Relaxed structures from a DFT study of N on O's site in amorphous In-Zn oxide (In:Zn = 2:1)

They can include metastable forms and reference structures, such as a clean host or a free molecule. Learned potentials proposed many of the starting structures, and made any amorphous part.

A periodic cell (In48NO95Zn24, charge +1), relaxed in r2SCAN:
168
Lattice="13.0532 0 0 0 13.0532 0 0 0 13.0532" pbc="T T T"
O 9.902 8.878 0.222
Zn 4.505 4.558 0.322
O 0.217 7.837 0.269
In 0.947 12.147 0.346
O 6.696 3.652 0.413
Zn 10.228 10.822 0.479
O 5.219 6.325 0.565
O 5.206 1.006 0.733
O 4.719 11.461 0.72
In 11.041 0.729 0.807
Zn 6.54 10.563 0.804
O 9.213 12.713 0.792
O 11.985 11.82 0.876
O 12.555 4.97 0.975
O 2.618 5.463 1.028
In 7.393 5.495 0.977
Zn 3.431 7.206 0.971
O 2.439 0.522 1.097
O 12.912 1.589 1.155
O 9.447 4.642 1.195
O 7.979 7.408 1.63
O 3.385 8.986 1.612
O 3.99 3.199 1.739
Zn 5.889 2.534 1.806
In 0.045 6.942 2.097
Zn 7.955 0.041 2.171
In 12.338 3.301 2.244
Zn 8.852 3.041 2.329
Zn 9.705 8.401 2.273
In 4.171 12.984 2.252
O 10.536 2.028 2.411
O 1.217 11.522 2.409
O 10.257 10.361 2.529
O 7.09 11.239 2.458
In 0.98 0.746 2.748
O 11.1 7.147 2.719
O 7.397 1.815 2.772
In 12.274 10.799 2.847
In 2.683 4.399 2.923
Zn 10.199 5.5 2.864
O 6.446 5.404 3.004
O 0.468 8.907 3.014
In 2.489 9.939 3.178
In 6.679 7.496 3.286
O 1.085 2.957 3.377
O 1.255 5.908 3.459
O 3.954 11.478 3.733
O 11.615 4.415 3.796
Zn 5.689 10.576 3.821
O 12.281 12.988 3.767
O 8.999 4.29 3.868
O 8.383 8.743 3.866
In 8.731 10.839 3.953
O 8.938 12.931 3.962
O 2.51 0.81 4.079
Zn 10.599 0.924 4.131
O 5.221 0.882 4.326
O 5.276 8.715 4.257
In 7.27 4.777 4.848
O 3.567 4.11 4.908
In 7.222 0.668 4.985
In -0.001 5.274 5.032
O 12.17 10.339 4.977
In 0.36 8.633 5.099
O 6.835 11.439 5.093
Zn 4.783 2.605 5.241
O 2.284 9.462 5.205
Zn 10.243 3.697 5.274
In 1.717 2.33 5.376
O 7.001 6.806 5.377
Zn 12.844 12.202 5.428
In 3.648 12.825 5.493
O 10.157 1.837 5.789
In 8.643 8.133 5.833
O 6.663 2.95 5.857
O 9.248 10.328 6.045
O 0.547 6.926 6.114
In 5.376 8.03 6.263
O 1.558 12.166 6.338
O 1.187 4.109 6.361
O 11.569 4.631 6.407
O 3.416 1.708 6.482
O 0.122 1.644 6.601
O 8.747 4.828 6.585
O 10.472 7.756 6.574
In 2.982 5.06 6.831
In 11.166 10.012 6.847
O 8.006 0.062 6.932
In 7.472 10.994 6.986
O 11.587 12.245 7.041
O 5.111 12.498 7.116
O 7.138 8.824 7.228
In 2.129 10.231 7.156
O 4.678 6.343 7.355
O 0.203 9.37 7.404
In 10.06 0.603 7.495
In 10.371 5.869 7.599
O 4.105 9.277 7.602
In 12.57 3.316 7.705
In 7.769 3.43 7.68
In 0.373 0.079 7.969
Zn 0.595 7.346 8.048
N 5.149 0.244 8.445
O 2.157 6.186 8.421
In 3.592 1.678 8.588
O 3.598 3.775 8.554
O 8.834 1.991 8.684
O 2.697 11.476 8.74
In 4.69 11.099 8.826
O 10.913 4.161 8.936
Zn 5.181 5.03 8.883
O 11.96 6.752 8.858
O 10.849 9.791 8.872
In 7.256 0.396 8.968
In 3.635 7.678 9.043
Zn 7.53 7.942 8.977
O 6.829 11.135 8.987
O 8.998 6.655 9.123
O 11.772 1.324 9.244
O 1.694 1.12 9.31
O 6.572 3.869 9.284
O 0.624 3.813 9.428
Zn 12.95 9.793 9.408
O 1.771 8.637 9.54
O 9.228 12.593 9.47
O 0.084 11.716 9.552
In 10.549 7.989 9.938
O 5.766 8.212 9.869
Zn 9.488 10.721 9.873
In 2.485 4.713 10.169
In 10.204 2.678 10.285
In 12.263 5.259 10.322
O 4.23 6.003 10.304
O 8.56 9.064 10.375
In 2.041 12.328 10.526
In 11.616 12.674 10.657
Zn 8.815 5.625 10.817
In 6.673 9.979 10.845
In 0.39 2.243 10.866
O 12.31 8.741 10.95
O 4.711 10.888 10.963
O 6.949 1.017 11.055
O 8.706 3.766 11.227
O 3.601 0.557 11.277
O 1.055 5.91 11.254
In 6.676 3.165 11.382
In 1.256 8.034 11.504
O 11.795 3.557 11.575
O 10.714 6.323 11.55
O 10.285 11.364 11.59
O 0.36 0.295 11.695
O 4.587 3.447 11.73
In 5.434 7.136 11.714
O 10.428 1.116 11.794
In 8.706 12.916 11.778
O 1.869 3.292 11.945
O 7.497 6.446 11.976
O 3.357 8.041 12.065
O 1.875 10.853 12.086
In 5.351 12.758 12.062
O 7.161 11.576 12.181
Zn 11.493 8.048 12.655
O 6.345 8.992 12.704
In 3.37 2.024 12.849
Zn 8.192 8.131 12.795
In 3.68 9.983 12.76
Zn 10.83 4.741 12.91
Zn 1.128 4.872 12.957

A periodic cell (In48NO95Zn24, charge +1), relaxed in HSE06:
168
Lattice="13.0532 0 0 0 13.0532 0 0 0 13.0532" pbc="T T T"
O 9.916 8.876 0.214
Zn 4.528 4.557 0.329
O 0.218 7.786 0.26
In 0.918 12.188 0.337
O 6.698 3.675 0.425
O 5.214 6.335 0.544
Zn 10.244 10.818 0.464
O 5.184 0.973 0.721
O 4.717 11.436 0.657
In 11.023 0.726 0.8
Zn 6.542 10.569 0.774
O 9.211 12.7 0.765
O 11.983 11.831 0.882
O 12.553 4.924 0.976
In 7.397 5.511 0.992
Zn 3.443 7.221 0.968
O 2.415 0.536 1.079
O 2.616 5.476 1.054
O 12.897 1.557 1.183
O 9.439 4.636 1.204
O 7.976 7.425 1.629
O 3.369 9.018 1.599
O 3.984 3.199 1.723
Zn 5.887 2.505 1.781
In 0.044 6.938 2.099
In 4.119 12.891 2.129
Zn 7.965 0.015 2.162
In 12.338 3.28 2.257
Zn 9.73 8.387 2.257
O 10.531 2.01 2.405
Zn 8.841 3.031 2.35
O 1.217 11.537 2.392
O 10.275 10.353 2.533
O 7.088 11.205 2.457
O 7.393 1.78 2.739
O 11.11 7.118 2.708
In 0.982 0.74 2.764
In 2.678 4.39 2.92
Zn 10.214 5.464 2.868
In 12.276 10.816 2.852
O 6.485 5.441 3.018
O 0.463 8.921 3.001
In 2.473 9.958 3.155
In 6.714 7.507 3.306
O 1.089 2.949 3.372
O 1.236 5.898 3.45
O 3.969 11.519 3.696
O 11.624 4.386 3.809
Zn 5.681 10.565 3.82
O 12.291 12.973 3.775
O 8.995 4.274 3.893
O 8.422 8.718 3.881
In 8.744 10.799 3.945
O 8.933 12.884 3.962
O 2.494 0.823 4.101
Zn 10.59 0.906 4.13
O 5.303 8.702 4.273
O 5.28 0.926 4.477
O 3.553 4.131 4.901
In 7.288 4.814 4.87
In 7.22 0.514 5.007
In 13.049 5.278 5.026
O 12.177 10.333 4.981
In 0.376 8.652 5.077
O 6.847 11.372 5.119
O 2.277 9.509 5.176
Zn 4.808 2.656 5.328
Zn 10.238 3.686 5.305
In 1.707 2.343 5.378
O 7.027 6.824 5.397
Zn 12.845 12.194 5.443
In 3.67 12.885 5.483
O 10.174 1.815 5.793
In 8.662 8.129 5.848
O 6.583 3.177 5.989
O 9.267 10.312 6.045
O 0.494 6.952 6.083
O 1.193 4.127 6.348
In 5.395 8.029 6.274
O 11.586 4.638 6.411
O 1.56 12.188 6.358
O 3.386 1.741 6.497
O 0.135 1.664 6.627
O 8.795 4.844 6.61
O 10.472 7.764 6.606
In 3 5.049 6.819
O 8.019 0.022 6.94
In 11.183 10.012 6.851
In 7.514 10.955 7.009
O 11.578 12.244 7.043
In 2.133 10.26 7.133
O 5.059 12.513 7.143
O 7.155 8.809 7.235
O 4.668 6.356 7.349
O 0.23 9.384 7.411
In 10.064 0.624 7.513
In 10.395 5.873 7.601
O 4.092 9.271 7.591
In 12.586 3.337 7.695
In 7.766 3.516 7.733
In 0.349 0.085 7.971
Zn 0.589 7.347 8.023
N 5.134 0.264 8.428
O 2.156 6.179 8.383
In 3.569 1.679 8.583
O 3.599 3.775 8.564
O 8.785 2.002 8.668
In 4.675 11.1 8.814
O 2.687 11.442 8.761
O 10.925 4.141 8.93
Zn 5.16 5.041 8.906
O 11.971 6.731 8.864
O 10.86 9.788 8.867
In 7.233 0.399 8.953
In 3.623 7.677 9.022
Zn 7.542 7.935 8.992
O 6.791 11.122 8.962
O 9.026 6.658 9.137
O 11.681 1.273 9.192
O 1.68 1.119 9.31
O 0.618 3.796 9.428
O 6.62 3.99 9.352
Zn 12.972 9.801 9.418
O 9.157 12.588 9.494
O 1.77 8.598 9.561
O 0.081 11.733 9.559
In 10.566 7.985 9.915
O 5.764 8.196 9.869
Zn 9.511 10.72 9.882
In 2.456 4.74 10.129
In 10.2 2.662 10.267
In 12.242 5.238 10.321
O 4.188 6.024 10.307
O 8.558 9.076 10.366
In 2.034 12.344 10.516
In 11.621 12.697 10.656
Zn 8.812 5.619 10.823
In 6.665 9.977 10.824
In 0.415 2.268 10.894
O 12.311 8.72 10.941
O 4.711 10.883 10.943
O 6.941 1.027 11.046
O 8.732 3.75 11.235
O 1.032 5.881 11.243
O 3.591 0.554 11.284
In 6.701 3.172 11.4
O 10.724 6.304 11.549
In 1.243 7.983 11.496
O 11.8 3.53 11.555
O 10.311 11.383 11.575
O 0.343 0.329 11.682
O 4.625 3.427 11.747
In 5.435 7.141 11.707
O 10.417 1.115 11.792
In 8.705 12.912 11.752
O 1.897 3.302 11.939
O 7.494 6.438 11.984
In 5.351 12.758 12.015
O 3.336 8.048 12.071
O 1.871 10.916 12.093
O 7.153 11.585 12.147
Zn 11.492 8.012 12.639
O 6.362 8.993 12.674
In 3.642 9.986 12.723
In 3.389 2.035 12.836
Zn 8.195 8.13 12.789
Zn 10.828 4.72 12.913
Zn 1.142 4.875 12.968

A periodic cell (In48NO95Zn24, net moment 1 μB), relaxed in r2SCAN:
168
Lattice="13.0532 0 0 0 13.0532 0 0 0 13.0532" pbc="T T T"
O 9.841 8.908 0.224
Zn 4.522 4.545 0.298
O 0.138 7.857 0.323
In 0.928 12.159 0.342
O 6.665 3.69 0.417
O 5.201 6.332 0.528
Zn 10.231 10.829 0.467
O 4.727 11.443 0.593
O 5.241 0.997 0.702
In 11.067 0.737 0.814
Zn 6.548 10.568 0.753
O 9.233 12.727 0.835
Zn 3.431 7.179 0.916
O 11.975 11.816 0.87
O 12.55 4.967 0.998
O 2.624 5.446 1.014
In 7.395 5.514 1.004
O 2.438 0.52 1.083
O 12.934 1.588 1.179
O 9.431 4.65 1.21
O 3.323 8.971 1.446
O 7.928 7.45 1.626
O 3.985 3.178 1.704
Zn 5.885 2.528 1.798
In 0.017 6.928 2.139
In 4.191 12.906 2.115
Zn 7.925 0.019 2.178
Zn 8.856 3.045 2.343
In 12.35 3.304 2.274
Zn 9.676 8.42 2.27
O 10.548 2.053 2.404
O 7.083 11.235 2.413
O 1.21 11.516 2.385
O 10.259 10.367 2.518
O 11.056 7.144 2.68
In 1.012 0.746 2.774
O 7.397 1.817 2.764
In 12.279 10.772 2.831
In 2.677 4.349 2.913
Zn 10.182 5.498 2.89
O 6.438 5.429 3.018
O 0.459 8.884 3.023
In 2.493 9.909 3.064
In 6.682 7.527 3.313
O 1.076 2.93 3.406
O 1.258 5.865 3.452
O 3.974 11.452 3.555
O 12.295 12.985 3.745
O 11.613 4.439 3.815
O 8.98 4.289 3.885
O 8.4 8.768 3.871
Zn 5.677 10.579 3.891
In 8.752 10.859 3.949
O 8.98 12.952 3.935
O 2.541 0.815 4.104
Zn 10.638 0.931 4.108
O 5.274 8.709 4.282
O 5.281 0.871 4.421
O 3.495 3.965 4.892
In 7.256 4.814 4.878
O 12.146 10.331 4.946
In 7.299 0.738 4.962
O 6.914 11.491 5.018
In 0.023 5.261 5.059
In 0.431 8.682 5.149
O 2.34 9.486 5.073
Zn 4.81 2.573 5.312
Zn 10.235 3.721 5.299
In 1.814 2.334 5.427
O 7.05 6.838 5.372
Zn 12.861 12.174 5.395
In 3.689 12.743 5.415
O 10.129 1.839 5.751
In 8.645 8.174 5.85
O 6.689 2.988 5.885
O 0.606 6.921 6.112
O 9.235 10.351 6.077
In 5.312 7.941 6.3
O 1.529 12.15 6.303
O 1.212 4.115 6.404
O 11.592 4.612 6.431
O 3.497 1.591 6.57
O 0.175 1.656 6.626
O 8.785 4.853 6.594
O 10.483 7.776 6.574
O 4.5 11.339 6.672
In 2.963 5.13 6.838
In 11.195 10.029 6.828
O 7.939 0.094 6.939
In 7.375 10.983 6.935
In 2.421 10.277 7.025
O 11.598 12.27 7.007
O 4.857 5.996 7.066
O 7.093 8.831 7.22
O 0.322 9.424 7.325
In 10.053 0.591 7.435
In 10.411 5.896 7.604
O 3.888 8.81 7.58
In 12.584 3.298 7.745
In 7.766 3.501 7.71
In 0.443 0.027 7.921
Zn 0.642 7.423 8.046
O 2.211 6.267 8.473
O 3.559 3.848 8.568
In 3.535 1.805 8.673
O 8.873 2.044 8.657
In 4.675 11.611 8.748
N 5.266 0.654 8.848
Zn 5.18 5.081 8.799
O 10.907 9.818 8.847
O 2.637 11.427 8.811
O 11.991 6.799 8.864
Zn 7.542 7.944 8.944
O 6.829 11.294 8.936
In 7.398 0.456 9.018
O 10.919 4.218 8.961
O 9.022 6.682 9.13
O 1.673 1.13 9.324
O 11.817 1.444 9.291
O 6.614 3.992 9.325
In 3.523 7.802 9.342
O 0.634 3.863 9.446
Zn 12.989 9.824 9.369
O 9.395 12.636 9.381
O 0.028 11.757 9.542
O 1.59 8.661 9.639
Zn 9.524 10.756 9.834
In 10.557 8.033 9.923
O 5.799 8.198 9.859
In 2.476 4.786 10.175
In 10.223 2.713 10.293
In 12.269 5.299 10.333
O 4.275 5.993 10.302
O 8.547 9.135 10.289
In 1.975 12.326 10.543
In 11.566 12.727 10.608
In 6.63 10.018 10.724
Zn 8.839 5.643 10.815
O 4.716 10.969 10.839
In 0.376 2.259 10.854
O 12.208 8.821 11.011
O 7.044 1.058 11.119
O 3.562 0.537 11.303
O 8.727 3.787 11.251
O 1.044 5.952 11.299
In 6.69 3.202 11.378
O 11.804 3.591 11.595
O 10.712 6.331 11.571
In 1.139 8.096 11.584
O 10.246 11.405 11.582
O 0.328 0.305 11.704
O 4.596 3.414 11.716
In 5.498 7.118 11.685
O 10.424 1.144 11.814
O 3.362 8.077 11.834
O 1.863 3.301 11.943
In 8.714 12.935 11.861
O 7.533 6.455 11.997
In 5.374 12.786 12
O 1.838 10.835 12.091
O 7.165 11.573 12.12
O 6.308 9.024 12.621
In 3.701 9.984 12.614
Zn 11.412 8.024 12.675
In 3.355 2.029 12.838
Zn 8.141 8.178 12.796
Zn 10.821 4.742 12.926
Zn 1.111 4.859 12.966

A periodic cell (In48NO95Zn24, net moment 1 μB), relaxed in HSE06:
168
Lattice="13.0532 0 0 0 13.0532 0 0 0 13.0532" pbc="T T T"
O 9.858 8.904 0.221
Zn 4.53 4.548 0.309
O 0.148 7.816 0.309
In 0.908 12.195 0.342
O 6.693 3.689 0.43
O 5.207 6.336 0.508
Zn 10.24 10.827 0.465
O 4.74 11.416 0.543
O 5.23 0.968 0.689
Zn 6.561 10.568 0.724
In 11.05 0.734 0.816
O 9.228 12.716 0.808
Zn 3.44 7.199 0.898
O 11.971 11.826 0.878
O 12.559 4.927 1
O 2.628 5.454 1.032
In 7.396 5.519 1.008
O 2.427 0.535 1.078
O 12.92 1.552 1.21
O 9.427 4.641 1.21
O 3.316 9 1.46
O 7.935 7.447 1.63
O 3.982 3.177 1.693
Zn 5.885 2.502 1.774
In 4.157 12.831 2.01
In 0.023 6.938 2.138
Zn 7.935 13.049 2.168
In 12.359 3.283 2.28
Zn 9.702 8.407 2.265
O 10.543 2.04 2.398
Zn 8.845 3.034 2.359
O 7.084 11.208 2.41
O 1.203 11.535 2.375
O 10.27 10.362 2.53
O 11.071 7.118 2.674
In 1.014 0.738 2.791
O 7.389 1.782 2.761
In 12.274 10.799 2.846
In 2.674 4.344 2.909
Zn 10.203 5.463 2.88
O 6.473 5.446 3.028
O 0.442 8.909 3.017
In 2.471 9.933 3.053
In 6.711 7.522 3.325
O 1.088 2.925 3.397
O 1.245 5.861 3.436
O 3.979 11.488 3.529
O 11.624 4.404 3.819
O 12.299 12.973 3.763
O 8.984 4.276 3.901
O 8.426 8.747 3.881
Zn 5.665 10.573 3.881
In 8.748 10.829 3.943
O 8.973 12.915 3.937
Zn 10.627 0.916 4.104
O 2.488 0.812 4.162
O 5.305 8.695 4.286
O 5.307 0.903 4.54
O 3.493 3.99 4.887
In 7.279 4.827 4.888
In 7.294 0.652 4.962
In 0.015 5.273 5.038
O 12.137 10.338 4.963
O 6.913 11.452 5.035
In 0.431 8.717 5.138
O 2.312 9.552 5.057
Zn 10.238 3.708 5.316
In 1.794 2.347 5.437
Zn 4.823 2.615 5.378
O 7.064 6.838 5.385
Zn 12.847 12.178 5.429
In 3.701 12.789 5.414
O 10.137 1.822 5.753
In 8.648 8.172 5.857
O 6.656 3.106 5.955
O 0.521 6.954 6.066
O 9.243 10.345 6.075
In 5.327 7.938 6.294
O 1.214 4.144 6.378
O 11.597 4.635 6.423
O 1.485 12.174 6.372
O 3.468 1.63 6.583
O 8.807 4.86 6.616
O 10.459 7.789 6.615
O 0.168 1.694 6.659
O 4.429 11.377 6.674
In 2.989 5.107 6.82
In 11.195 10.03 6.837
O 7.936 0.08 6.936
In 7.408 10.966 6.945
In 2.417 10.316 7.019
O 11.564 12.284 7.034
O 4.841 6.024 7.094
O 7.1 8.826 7.215
O 0.334 9.423 7.337
In 10.023 0.596 7.435
O 3.88 8.812 7.53
In 10.416 5.898 7.604
In 12.595 3.347 7.728
In 7.767 3.543 7.741
In 0.39 0.063 7.95
Zn 0.626 7.416 8.005
O 2.2 6.259 8.418
O 8.857 2.047 8.643
O 3.552 3.848 8.575
In 3.523 1.809 8.667
In 4.666 11.62 8.743
N 5.253 0.661 8.841
Zn 5.168 5.079 8.823
O 10.922 9.82 8.847
O 10.929 4.197 8.948
O 11.993 6.775 8.862
Zn 7.551 7.951 8.95
O 6.795 11.292 8.907
O 2.655 11.366 8.86
In 7.381 0.46 9.01
O 9.042 6.689 9.141
O 1.681 1.126 9.327
O 11.819 1.418 9.327
In 3.522 7.786 9.266
O 0.629 3.862 9.435
O 6.626 4.027 9.352
Zn 13.027 9.828 9.372
O 9.337 12.643 9.4
O 0.037 11.766 9.559
O 1.619 8.626 9.658
Zn 9.55 10.763 9.838
In 10.575 8.032 9.892
O 5.791 8.193 9.855
In 2.445 4.811 10.133
In 10.23 2.699 10.285
In 12.249 5.283 10.331
O 4.232 6.022 10.295
O 8.544 9.155 10.266
In 1.985 12.34 10.54
In 11.598 12.737 10.643
In 6.627 10.017 10.711
In 0.384 2.269 10.845
Zn 8.843 5.643 10.827
O 4.731 10.968 10.834
O 12.224 8.786 10.99
O 7.047 1.059 11.111
O 8.738 3.773 11.228
O 3.574 0.535 11.308
O 1.026 5.921 11.285
In 6.711 3.2 11.393
O 11.807 3.577 11.576
O 10.719 6.315 11.569
In 1.143 8.039 11.572
O 10.275 11.418 11.573
O 0.339 0.329 11.706
O 4.634 3.404 11.738
In 5.492 7.129 11.676
O 10.421 1.143 11.824
In 8.725 12.93 11.83
O 1.879 3.294 11.923
O 3.344 8.066 11.903
O 7.524 6.445 11.999
In 5.385 12.782 11.969
O 1.847 10.896 12.107
O 7.174 11.58 12.091
O 6.34 9.018 12.595
In 3.667 9.986 12.599
Zn 11.42 8.006 12.654
In 3.37 2.035 12.82
Zn 8.151 8.163 12.799
Zn 10.834 4.731 12.932
Zn 1.13 4.847 12.969

A periodic cell (In48NO95Zn24, charge -1), relaxed in r2SCAN:
168
Lattice="13.0532 0 0 0 13.0532 0 0 0 13.0532" pbc="T T T"
O 9.855 8.902 0.216
Zn 4.529 4.546 0.296
O 0.137 7.83 0.321
In 0.949 12.191 0.343
O 6.657 3.719 0.434
O 5.196 6.341 0.525
Zn 10.252 10.821 0.451
O 4.73 11.452 0.454
O 5.246 1.003 0.597
Zn 6.539 10.669 0.641
In 11.087 0.726 0.808
O 9.247 12.7 0.844
Zn 3.422 7.191 0.9
O 11.987 11.806 0.868
O 12.542 4.962 1.008
O 2.622 5.45 1.031
In 7.399 5.538 1.005
O 2.424 0.534 1.171
O 12.951 1.571 1.207
O 9.427 4.657 1.217
O 3.323 8.99 1.425
O 7.923 7.476 1.612
O 3.989 3.182 1.713
Zn 5.88 2.486 1.756
In 4.238 12.82 1.952
In 0.012 6.916 2.146
Zn 7.922 0.014 2.167
Zn 8.85 3.044 2.331
In 12.361 3.295 2.281
Zn 9.677 8.413 2.257
O 10.546 2.053 2.389
O 7.059 11.242 2.361
O 1.206 11.513 2.394
O 10.26 10.357 2.51
O 7.395 1.809 2.741
O 11.05 7.137 2.692
In 1.03 0.743 2.828
In 12.28 10.771 2.823
In 2.68 4.341 2.934
Zn 10.186 5.485 2.897
O 6.447 5.452 3.018
O 0.451 8.876 3.013
In 2.491 9.912 3.05
In 6.68 7.546 3.304
O 1.077 2.943 3.44
O 1.26 5.863 3.468
O 3.988 11.484 3.503
O 12.284 12.987 3.745
O 11.612 4.427 3.823
O 8.975 4.274 3.887
O 8.403 8.767 3.866
Zn 5.68 10.585 3.853
In 8.751 10.855 3.931
O 8.983 12.945 3.921
Zn 10.633 0.936 4.099
O 2.519 0.841 4.193
O 5.272 8.72 4.277
O 5.325 0.904 4.499
O 3.509 3.965 4.926
In 7.259 4.827 4.878
O 12.137 10.327 4.936
In 7.334 0.748 4.976
O 2.334 9.465 5.05
O 6.921 11.484 4.992
In 0.037 5.228 5.071
In 0.415 8.674 5.138
Zn 10.233 3.711 5.305
Zn 4.83 2.583 5.386
O 7.046 6.848 5.365
Zn 12.837 12.178 5.399
In 3.737 12.759 5.396
In 1.838 2.33 5.499
O 10.079 1.824 5.742
In 8.649 8.176 5.847
O 6.702 3.039 5.926
O 0.542 6.919 6.112
O 9.233 10.355 6.064
In 5.313 7.937 6.299
O 1.518 12.13 6.268
O 1.221 4.112 6.441
O 11.602 4.574 6.441
O 0.169 1.643 6.64
O 3.541 1.578 6.645
O 8.81 4.884 6.585
O 10.487 7.782 6.568
O 4.49 11.32 6.645
In 11.192 10.042 6.825
In 3 5.088 6.872
In 7.369 10.987 6.918
O 7.914 0.102 6.952
In 2.42 10.273 6.994
O 11.594 12.274 7.009
O 4.88 5.99 7.09
O 7.094 8.825 7.208
O 0.315 9.421 7.317
In 10.034 0.583 7.45
In 10.444 5.904 7.597
O 3.864 8.785 7.557
In 7.804 3.544 7.729
In 12.575 3.268 7.78
In 0.508 0.007 7.913
Zn 0.653 7.414 8.041
O 2.22 6.25 8.472
O 3.594 3.811 8.599
O 8.87 2.054 8.66
In 4.651 11.649 8.713
In 3.665 1.744 8.76
Zn 5.193 5.079 8.831
O 10.888 9.824 8.843
O 2.587 11.46 8.756
O 11.999 6.803 8.87
Zn 7.546 7.942 8.932
O 6.827 11.264 8.898
In 7.334 0.489 9.042
O 10.913 4.228 8.974
O 9.034 6.689 9.115
O 1.703 1.128 9.329
O 11.808 1.468 9.291
In 3.525 7.793 9.338
N 5.239 0.535 9.375
O 6.666 4.042 9.356
Zn 12.981 9.816 9.353
O 9.387 12.643 9.363
O 0.637 3.861 9.46
O 13.051 11.752 9.525
O 1.592 8.657 9.629
O 5.794 8.162 9.831
Zn 9.483 10.763 9.819
In 10.555 8.043 9.922
In 2.485 4.763 10.189
In 10.217 2.714 10.311
In 12.276 5.298 10.342
O 4.27 5.985 10.32
O 8.535 9.128 10.288
In 1.919 12.274 10.536
In 11.535 12.73 10.582
In 6.585 10.02 10.671
Zn 8.844 5.67 10.802
O 4.633 10.879 10.76
In 0.399 2.236 10.852
O 12.207 8.827 11.007
O 7.226 1.183 11.179
O 8.777 3.836 11.298
O 1.051 5.961 11.297
In 6.726 3.235 11.404
O 3.307 0.424 11.548
O 11.816 3.589 11.601
O 10.72 6.339 11.572
In 1.136 8.117 11.585
O 10.226 11.4 11.57
O 0.27 0.291 11.706
O 4.602 3.39 11.724
In 5.502 7.13 11.685
In 5.325 12.922 11.667
O 10.443 1.142 11.825
O 3.354 8.06 11.837
In 8.716 12.941 11.883
O 1.855 3.313 11.96
O 7.535 6.463 11.996
O 7.091 11.644 11.99
O 1.754 10.771 12.096
O 6.332 9.043 12.579
In 3.672 9.996 12.556
Zn 11.417 8.001 12.669
Zn 8.142 8.208 12.772
In 3.327 2.039 12.889
Zn 10.799 4.717 12.912
Zn 1.104 4.88 12.971
